Relaxed structures from a DFT study of the recoil ejection of O from the surface of bare amorphous InGaZnO4

They can include metastable forms, forms that only their symmetry keeps from distorting, and reference structures, such as a clean host or a free molecule. Many lattices were held, and may come from another functional. Learned potentials proposed many of the starting structures, and made any amorphous part.

A slab (12 Ga, 6 H, 12 In, 51 O and 12 Zn atoms), relaxed in r2SCAN with the first 49 atoms held:
93
Lattice="10.829 0 0 0.3179 10.7511 0 0 0 25.4" pbc="T T F"
H 6.159 1.301 2.038
H 9.985 6.903 2
O 6.706 1.677 2.732
H 1.831 8.44 2.737
O 10.09 6.826 2.95
O 8.868 9.608 3.05
H 6.772 5.285 3.134
O 2.513 8.651 3.381
H 3.297 10.146 3.561
Zn 3.717 7.121 3.902
Zn 6.086 3.032 4.03
O 6.423 4.947 3.963
O 2.601 5.678 4.016
In 7.698 0.346 4.124
Zn 0.766 6.134 4.088
Ga 9.493 8.29 4.071
O 3.888 10.652 4.162
O 5.386 7.717 4.442
O 4.489 2.702 5.114
O 0.259 7.92 5.051
O 1.716 3.176 5.243
Zn 1.709 9.127 5.236
Ga 4.83 9.322 5.173
O 7.258 2.042 5.269
In 2.622 1.39 5.402
H 9.552 5.044 5.396
O 10.501 5.272 5.447
O 6.345 10.305 5.376
O 8.415 7.617 5.45
In 3.377 4.463 5.578
In 6.727 6.307 5.645
O 9.246 10.389 5.787
O 0.994 0.127 5.881
O 3.435 8.629 6.243
In 5.629 1.426 6.6
O 8.09 4.944 6.619
O 4.987 5.459 6.582
Ga 10.218 0.599 6.681
O 9.913 2.411 6.734
Zn 8.079 2.971 6.749
In 10.23 7.105 6.838
In 7.68 9.351 6.783
In 0.573 3.853 6.89
O 3.678 0.929 7.12
O 2.184 5.177 7.183
Zn 4.381 7.154 7.381
O 6.287 7.765 7.385
O 6.467 2.804 7.964
Zn 2.419 8.977 7.968
O 6.571 0.066 8.022
O 0.605 8.418 7.993
O 10.423 5.516 8.2
O 8.82 8.297 8.209
Zn 5.667 4.56 8.291
O 1.509 2.48 8.445
Ga 8.679 4.986 8.438
O 9.993 0.3 8.551
Ga 2.933 1.27 8.798
O 3.227 7.307 8.928
Ga 7.128 7.528 9.142
Ga 10.213 9.255 9.095
In 2.353 5.377 9.242
O 7.139 5.666 9.182
O 2.871 10.26 9.295
O 9.024 3.418 9.353
O 4.251 4.563 9.631
In 6.395 1.183 9.69
In 10.669 2.054 9.671
O 4.348 1.684 9.922
O 5.778 8.382 10.267
Zn 3.886 8.468 10.378
O 8.347 7.836 10.608
Ga 4.692 3.285 10.893
O 1.21 4.72 10.862
O 10.682 9.592 10.897
O 6.535 2.89 10.972
Zn 1.897 10.417 11.009
O 1.37 1.511 11.069
Ga 8.276 3.39 11.089
O 7.439 10.633 11.275
O 9.392 1.944 11.438
Zn 8.999 0.112 11.469
Ga 7.004 8.871 11.581
O 2.53 8.754 11.713
O 8.85 4.954 11.903
Zn 0.839 8.062 11.892
Ga 10.748 5.05 12.229
Ga 8.582 6.817 12.161
In 1.952 3.082 12.296
O 3.907 3.329 12.493
O 10.443 6.866 12.542
O 7.374 7.853 13.058
O 0.502 3.872 13.44
